Relaxed surfaces of VLiDy2O6 (Pm)

Miller indices refer to the conventional cell with roughly a = 6.2 Å, b = 3.5 Å, c = 6.2 Å, beta = 109.0°. A slab's termination, or an adsorbate's site, needn't be the most stable one. Unless it was free, the lattice is the bulk crystal's, which may come from another functional.

A (11-1) slab (16 Dy, 8 Li, 48 O and 8 V atoms), relaxed in r2SCAN with the first 32 atoms held:
80
Lattice="7.1405 0 0 0.1898 12.2207 0 0 0 26.955" pbc="T T F"
V 0.216 0.071 11.798
Dy 1.847 2.87 11.827
V 3.881 6.181 11.798
Dy 5.513 8.98 11.827
Dy 5.394 3.059 11.912
Li 7.197 6.017 11.894
Dy 1.919 9.169 11.912
Li 3.722 12.127 11.894
O 3.737 1.74 12.447
O 0.261 7.85 12.447
O 7.052 1.71 12.593
O 3.577 7.821 12.593
O 4.372 5.581 13.477
O 0.897 11.692 13.477
O 7.092 5.479 13.965
O 3.616 11.59 13.965
O 1.877 3.143 14.115
O 5.542 9.253 14.115
O 5.365 3.352 14.243
O 1.89 9.462 14.243
Dy 3.641 1.794 14.731
V 5.674 5.105 14.702
Dy 0.165 7.904 14.731
V 2.199 11.216 14.702
Dy 0.047 1.983 14.815
Li 1.85 4.941 14.798
Dy 3.712 8.093 14.815
Li 5.515 11.051 14.798
O 5.53 0.664 15.351
O 2.054 6.775 15.351
O 1.705 0.635 15.497
O 5.37 6.745 15.497
O 4.14 2.222 7.494
O 6.807 1.868 7.908
O 3.444 7.888 8.311
V 5.279 1.436 8.438
O 1.604 5.702 8.45
O 5.158 11.887 8.369
O 5.355 5.264 8.587
O 1.838 11.382 8.579
Li 1.546 1.095 8.777
Dy 3.593 4.047 8.798
Li 5.268 7.187 8.914
Dy 3.635 10.253 8.968
Dy 7.109 4.054 9.051
V 2.101 7.26 9.08
Dy 7.031 10.717 9.193
O 1.183 8.665 9.393
O 1.862 2.884 9.534
O 5.551 9.132 9.521
O 5.135 2.677 9.753
O 6.257 0.379 10.507
O 2.487 6.839 10.725
O 5.278 6.628 11.069
O 1.688 0.456 11.162
O 7.187 4.236 11.218
O 3.538 4.505 11.231
O 3.657 10.312 11.151
O 7.275 10.457 11.426
O 6.122 4.585 16.341
O 2.56 10.557 16.414
O 1.814 4.312 16.7
O 5.286 10.471 16.746
O 3.694 1.821 17.097
O 7.088 2.188 17.17
O 0.178 7.959 17.177
Dy 5.474 0.513 17.47
Dy 1.994 6.562 17.522
V 3.832 10.129 17.505
Dy 5.657 6.371 17.646
O 3.68 8.393 17.618
Li 7.213 9.871 17.617
Dy 1.821 0.766 17.819
V 0.706 3.723 17.815
Li 3.444 3.685 17.807
O 0.331 11.7 18.115
O 3.786 5.578 18.194
O 0.253 5.241 18.59
O 3.721 11.389 18.662
O 1.695 2.869 18.878

A (11-1) slab (8 Dy, 4 Li, 24 O and 4 V atoms), relaxed in r2SCAN with the first 16 atoms held:
40
Lattice="7.0295 0 0 3.5301 6.2068 0 0 0 26.4676" pbc="T T F"
V 1.867 1.25 11.31
Dy 7.27 4.052 11.34
Dy 5.329 1.021 11.424
Li 3.649 4.051 11.407
O 9.186 5.135 11.96
O 7.321 1.796 12.106
O 2.631 1.38 12.99
O 4.064 3.694 13.477
O 7.047 4.212 13.628
O 5.06 1.141 13.756
V 3.688 2.277 14.214
Dy 9.092 5.079 14.244
Dy 7.151 2.048 14.328
Li 5.471 5.078 14.31
O 3.978 6.162 14.863
O 2.113 2.823 15.009
O 7.026 1.6 7.479
O 4.436 5.103 7.802
O 3.308 1.995 7.959
Li 8.633 2.912 8.284
V 6.967 0.224 8.413
Dy 5.205 2.955 8.415
Dy 6.588 6.172 8.604
O 7.166 4.101 8.806
O 5.351 0.29 9.038
O 0.885 0.532 9.822
O 2.223 2.691 10.599
O 5.199 3.097 10.557
O 3.183 0.036 10.805
O 4.327 2.375 15.781
O 6.052 4.748 16.177
O 6.846 2.036 16.626
O 9.136 5.15 16.552
Dy 4.173 6.008 16.986
Dy 2.413 2.981 17.243
V 6.047 3.486 17.32
Li 7.391 5.848 17.308
O 2.359 0.914 17.68
O 4.44 3.808 18.021
O 7.281 3.925 18.347
